Relaxed structures: Cmcm CaAg(010) on P63/mmc K3Sb(0001)

7 cells of CaAg(010) on 4 of K3Sb(0001), with [10-1] along [11-20]; the film is strained by −0.8% and −2.9% in the plane and +2.0% along its normal. The learned potential PET-MAD placed the film on the substrate, for up to three pairs of terminations. DFT then relaxed up to 6 Å on each side of the interface, with the rest of the substrate held and the rest of the film rigid, and the same atoms of each slab alone.

The interface (42 Ag, 42 Ca, 60 K and 20 Sb atoms), relaxed in r2SCAN+rVV10:
164
Lattice="6.0301 0 0 0 20.8888 0 0 0 56" pbc="T T F"
K 0.003 3.482 7.162
K 3.018 8.704 7.162
K 0.003 13.926 7.162
K 3.018 19.148 7.162
Sb 3.023 1.746 8.894
K 3.019 5.22 8.948
Sb 0.008 6.968 8.894
K 0.004 10.442 8.948
Sb 3.023 12.19 8.894
K 3.019 15.664 8.948
Sb 0.008 17.413 8.894
K 0.004 20.886 8.948
K 6.021 3.477 10.731
K 3.006 8.699 10.731
K 6.021 13.921 10.731
K 3.006 19.144 10.731
K 3.015 1.741 12.505
K 0 6.963 12.505
K 3.015 12.185 12.505
K 0 17.407 12.505
K 0 0 14.29
Sb 0 3.482 14.29
K 3.015 5.222 14.29
Sb 3.015 8.704 14.29
K 0 10.444 14.29
Sb 0 13.926 14.29
K 3.015 15.667 14.29
Sb 3.015 19.148 14.29
K 3.015 1.741 16.076
K 0 6.963 16.076
K 3.015 12.185 16.076
K 0 17.407 16.076
K 0 3.482 17.851
K 3.015 8.704 17.851
K 0 13.926 17.851
K 3.015 19.148 17.851
K 0 0 19.637
Sb 3.015 1.741 19.637
K 3.015 5.222 19.637
Sb 0 6.963 19.637
K 0 10.444 19.637
Sb 3.015 12.185 19.637
K 3.015 15.667 19.637
Sb 0 17.407 19.637
K 0 3.482 21.422
K 3.015 8.704 21.422
K 0 13.926 21.422
K 3.015 19.148 21.422
K 3.015 1.741 23.198
K 0 6.963 23.198
K 3.015 12.185 23.198
K 0 17.407 23.198
K 0 0 24.983
Sb 0 3.482 24.983
K 3.015 5.222 24.983
Sb 3.015 8.704 24.983
K 0 10.444 24.983
Sb 0 13.926 24.983
K 3.015 15.667 24.983
Sb 3.015 19.148 24.983
K 3.015 1.741 26.769
K 0 6.963 26.769
K 3.015 12.185 26.769
K 0 17.407 26.769
K 6.016 3.559 28.413
K 2.996 19.322 28.43
K 3.019 8.5 28.453
K 6.02 13.796 28.481
K 2.966 15.715 30.109
Sb 3.115 1.667 30.383
Sb 0.229 6.912 30.389
Sb 0.042 17.474 30.398
Sb 2.857 12.262 30.461
K 5.957 10.457 30.618
K 0.054 0.011 30.754
K 3.299 5.156 31.149
K 0.341 3.337 31.574
K 3.022 8.759 31.736
K 3.234 19.031 31.666
K 5.781 14.206 31.822
Ca 0.783 6.786 33.702
Ca 2.635 1.108 33.841
Ca 1.979 12.339 33.816
Ca 0.393 18.275 33.947
Ca 3.55 15.806 34.417
Ag 3.87 6.486 34.61
Ca 4.796 9.816 34.621
Ca 5.231 3.623 34.694
Ag 5.587 0.437 34.774
Ag 2.252 4.106 34.813
Ag 4.786 12.965 34.93
Ag 3.498 18.935 34.913
Ag 1.739 9.515 34.967
Ag 0.57 15.256 34.955
Ag 1.617 20.263 36.456
Ag 2.415 13.94 36.607
Ag 5.101 17.198 36.596
Ag 3.874 1.998 36.657
Ag 0.68 5.407 36.697
Ag 0.312 11.428 36.666
Ag 3.282 8.096 36.766
Ca 1.001 2.282 37.404
Ca 2.035 17.185 37.388
Ca 3.702 5.158 37.518
Ca 0.288 8.288 37.533
Ca 3.161 11.141 37.499
Ca 4.665 20.096 37.489
Ca 5.427 14.276 37.572
Ca 4.192 2.257 39.926
Ca 0.746 5.241 39.926
Ca 3.33 8.225 39.926
Ca 5.914 11.209 39.926
Ca 2.469 14.194 39.926
Ca 5.053 17.178 39.926
Ca 1.607 20.162 39.926
Ag 1.177 2.259 40.722
Ag 3.762 5.243 40.722
Ag 0.316 8.227 40.722
Ag 2.9 11.211 40.722
Ag 5.485 14.195 40.722
Ag 2.039 17.179 40.722
Ag 4.623 20.163 40.722
Ag 2.899 0.766 42.415
Ag 5.483 3.75 42.415
Ag 2.037 6.734 42.415
Ag 4.621 9.718 42.415
Ag 1.176 12.702 42.415
Ag 3.76 15.686 42.415
Ag 0.314 18.671 42.415
Ca 5.912 0.765 43.211
Ca 2.466 3.749 43.211
Ca 5.051 6.733 43.211
Ca 1.605 9.717 43.211
Ca 4.189 12.702 43.211
Ca 0.744 15.686 43.211
Ca 3.328 18.67 43.211
Ca 2.899 0.761 45.637
Ca 5.483 3.746 45.637
Ca 2.037 6.73 45.637
Ca 4.622 9.714 45.637
Ca 1.176 12.698 45.637
Ca 3.76 15.682 45.637
Ca 0.314 18.666 45.637
Ag 5.917 0.764 46.42
Ag 2.471 3.748 46.42
Ag 5.056 6.732 46.42
Ag 1.61 9.717 46.42
Ag 4.194 12.701 46.42
Ag 0.749 15.685 46.42
Ag 3.333 18.669 46.42
Ag 4.192 2.254 48.082
Ag 0.746 5.238 48.082
Ag 3.331 8.222 48.082
Ag 5.915 11.206 48.082
Ag 2.469 14.19 48.082
Ag 5.054 17.174 48.082
Ag 1.608 20.158 48.082
Ca 1.176 2.253 48.89
Ca 3.761 5.237 48.89
Ca 0.315 8.221 48.89
Ca 2.899 11.206 48.89
Ca 5.484 14.19 48.89
Ca 2.038 17.174 48.89
Ca 4.622 20.158 48.89

The strained slab of Cmcm CaAg(010) alone (42 Ag and 42 Ca atoms), relaxed in r2SCAN+rVV10:
84
Lattice="6.0301 0 0 0 20.8888 0 0 0 28" pbc="T T F"
Ca 2.904 0.758 6.678
Ca 5.489 3.742 6.678
Ca 2.043 6.726 6.678
Ca 4.627 9.71 6.678
Ca 1.181 12.694 6.678
Ca 3.766 15.678 6.678
Ca 0.32 18.663 6.678
Ag 5.92 0.759 7.486
Ag 2.474 3.743 7.486
Ag 5.059 6.727 7.486
Ag 1.613 9.711 7.486
Ag 4.197 12.695 7.486
Ag 0.752 15.679 7.486
Ag 3.336 18.663 7.486
Ag 4.198 2.252 9.148
Ag 0.753 5.236 9.148
Ag 3.337 8.22 9.148
Ag 5.921 11.204 9.148
Ag 2.475 14.188 9.148
Ag 5.06 17.172 9.148
Ag 1.614 20.156 9.148
Ca 1.181 2.25 9.931
Ca 3.766 5.234 9.931
Ca 0.32 8.218 9.931
Ca 2.904 11.202 9.931
Ca 5.489 14.186 9.931
Ca 2.043 17.171 9.931
Ca 4.627 20.155 9.931
Ca 4.195 2.252 12.358
Ca 0.749 5.237 12.358
Ca 3.333 8.221 12.358
Ca 5.917 11.205 12.358
Ca 2.472 14.189 12.358
Ca 5.056 17.173 12.358
Ca 1.61 20.157 12.358
Ag 1.18 2.254 13.154
Ag 3.765 5.238 13.154
Ag 0.319 8.222 13.154
Ag 2.903 11.206 13.154
Ag 5.488 14.19 13.154
Ag 2.042 17.174 13.154
Ag 4.626 20.159 13.154
Ag 2.902 0.761 14.847
Ag 5.486 3.745 14.847
Ag 2.04 6.729 14.847
Ag 4.625 9.714 14.847
Ag 1.179 12.698 14.847
Ag 3.763 15.682 14.847
Ag 0.317 18.666 14.847
Ca 5.915 0.76 15.643
Ca 2.47 3.744 15.643
Ca 5.054 6.729 15.643
Ca 1.608 9.713 15.643
Ca 4.192 12.697 15.643
Ca 0.747 15.681 15.643
Ca 3.331 18.665 15.643
Ca 2.902 0.757 18.069
Ca 5.486 3.741 18.069
Ca 2.041 6.725 18.069
Ca 4.625 9.709 18.069
Ca 1.179 12.693 18.069
Ca 3.763 15.677 18.069
Ca 0.318 18.662 18.069
Ag 5.92 0.76 18.852
Ag 2.474 3.744 18.852
Ag 5.059 6.728 18.852
Ag 1.613 9.712 18.852
Ag 4.197 12.696 18.852
Ag 0.752 15.68 18.852
Ag 3.336 18.664 18.852
Ag 4.195 2.249 20.514
Ag 0.75 5.233 20.514
Ag 3.334 8.217 20.514
Ag 5.918 11.201 20.514
Ag 2.472 14.185 20.514
Ag 5.057 17.17 20.514
Ag 1.611 20.154 20.514
Ca 1.179 2.249 21.322
Ca 3.764 5.233 21.322
Ca 0.318 8.217 21.322
Ca 2.902 11.201 21.322
Ca 5.487 14.185 21.322
Ca 2.041 17.169 21.322
Ca 4.625 20.153 21.322
